Relaxed structures: Imm2 Cu2SnTe3(010) on Fd-3m ZnGa2O4(110)

2 cells of Cu2SnTe3(010) on 1 of ZnGa2O4(110), with [001] along [1-10]; the film is strained by −2.5% and −4.3% in the plane and +3.2% along its normal. The learned potential PET-MAD placed the film on the substrate, for up to three pairs of terminations. DFT then relaxed up to 6 Å on each side of the interface, with the rest of the substrate held and the rest of the film rigid, and the same atoms of each slab alone.

The interface (8 Cu, 28 Ga, 56 O, 4 Sn, 12 Te and 14 Zn atoms), relaxed in r2SCAN+rVV10:
122
Lattice="5.8848 0 0 0 8.3223 0 0 0 48" pbc="T T F"
O 2.953 4.869 7.12
O 2.944 1.288 7.5
Ga 2.947 3.179 7.543
Zn 2.944 6.181 8.514
O 1.428 7.407 8.824
O 4.459 7.407 8.824
Ga 1.605 0.915 8.902
Ga 4.281 0.913 8.905
O 1.551 2.928 8.869
O 4.336 2.924 8.875
Zn 0 3.943 9.127
O 0.002 0.962 10.008
Ga 0.002 7.223 10.082
O 2.943 1.165 10.274
Ga 2.942 3.124 10.355
O 2.942 5.07 10.385
O 0.001 5.299 10.397
Zn 0 2.032 11.719
Ga 1.485 5.237 11.737
Ga 4.399 5.237 11.737
O 1.31 7.183 11.721
O 4.574 7.184 11.723
O 1.576 3.222 11.756
O 4.307 3.221 11.756
Zn 2.942 8.228 11.796
O 2.942 5.106 13.066
O 0 5.296 13.066
Ga 2.942 3.121 13.2
Ga 0 7.282 13.2
O 0 0.945 13.335
O 2.942 1.135 13.335
Ga 1.471 1.04 14.672
Ga 4.414 1.04 14.672
O 1.605 3.026 14.672
O 4.279 3.026 14.672
Zn 0 4.161 14.672
Zn 2.942 6.242 14.672
O 1.337 7.377 14.672
O 4.548 7.377 14.672
O 0 0.945 16.009
O 2.942 1.135 16.009
Ga 2.942 3.121 16.143
Ga 0 7.282 16.143
O 2.942 5.106 16.277
O 0 5.296 16.277
Zn 2.942 0 17.614
Zn 0 2.081 17.614
O 1.605 3.216 17.614
O 4.279 3.216 17.614
Ga 1.471 5.202 17.614
Ga 4.414 5.202 17.614
O 1.337 7.187 17.614
O 4.548 7.187 17.614
O 2.942 5.106 18.951
O 0 5.296 18.951
Ga 2.942 3.121 19.085
Ga 0 7.282 19.085
O 0 0.945 19.219
O 2.942 1.135 19.219
Ga 1.471 1.04 20.556
Ga 4.414 1.04 20.556
O 1.605 3.026 20.556
O 4.279 3.026 20.556
Zn 0 4.161 20.556
Zn 2.942 6.242 20.556
O 1.337 7.377 20.556
O 4.548 7.377 20.556
O 0 0.945 21.893
O 2.942 1.135 21.893
Ga 2.942 3.121 22.028
Ga 0 7.282 22.028
O 2.942 5.106 22.162
O 0 5.296 22.162
Zn 2.946 8.241 23.446
Zn 5.881 2.06 23.505
O 1.584 3.223 23.468
O 4.296 3.225 23.463
Ga 1.476 5.222 23.492
Ga 4.409 5.225 23.495
O 1.312 7.179 23.507
O 4.575 7.177 23.489
O 2.941 5.091 24.827
Ga 2.94 3.132 24.881
O 0.004 5.279 24.862
O 2.935 1.162 24.972
Ga 0.007 7.231 25.098
O 0.002 0.987 25.204
Ga 4.299 0.932 26.32
Ga 1.577 0.965 26.329
O 4.312 2.958 26.316
Zn 0.024 4.019 26.298
O 4.441 7.417 26.306
O 1.61 2.967 26.369
O 1.411 7.434 26.384
Zn 2.943 6.216 26.563
Ga 3.039 3.192 27.741
O 2.942 1.272 27.758
O 2.892 4.953 28.029
Te 0.097 7.417 29.111
Te 0.002 3.25 29.252
Cu 1.525 1.162 29.44
Cu 1.516 5.371 29.422
Te 2.797 1.216 31.644
Sn 4.74 7.481 31.558
Sn 4.623 3.347 31.741
Te 2.767 5.437 31.652
Cu 1.591 1.211 33.886
Cu 1.591 5.421 33.896
Te 0.16 7.478 34.009
Te 0.234 3.314 34.057
Te 3.137 1.237 35.913
Te 3.137 5.398 35.913
Cu 4.531 3.317 36.037
Cu 4.531 7.478 36.037
Te 5.769 3.318 38.257
Te 5.769 7.479 38.257
Sn 1.783 1.239 38.366
Sn 1.783 5.4 38.366
Cu 4.053 3.317 40.08
Cu 4.053 7.478 40.08
Te 2.914 1.238 40.872
Te 2.914 5.399 40.872

The strained slab of Imm2 Cu2SnTe3(010) alone (8 Cu, 4 Sn and 12 Te atoms), relaxed in r2SCAN+rVV10:
24
Lattice="5.8848 0 0 0 8.3223 0 0 0 25.6" pbc="T T F"
Te 0.005 3.327 6.918
Te 0.005 7.488 6.918
Cu 1.119 1.246 7.74
Cu 1.119 5.408 7.74
Sn 4.715 3.327 9.399
Sn 4.715 7.489 9.399
Te 2.818 1.247 9.564
Te 2.818 5.408 9.564
Cu 1.579 1.247 11.779
Te 0.184 3.327 11.832
Cu 1.579 5.408 11.779
Te 0.184 7.488 11.832
Te 3.155 1.246 13.754
Te 3.155 5.407 13.754
Cu 4.549 3.326 13.878
Cu 4.549 7.487 13.878
Te 5.787 3.327 16.098
Te 5.787 7.489 16.098
Sn 1.801 1.248 16.207
Sn 1.801 5.409 16.207
Cu 4.071 3.326 17.921
Cu 4.071 7.487 17.921
Te 2.932 1.247 18.713
Te 2.932 5.408 18.713
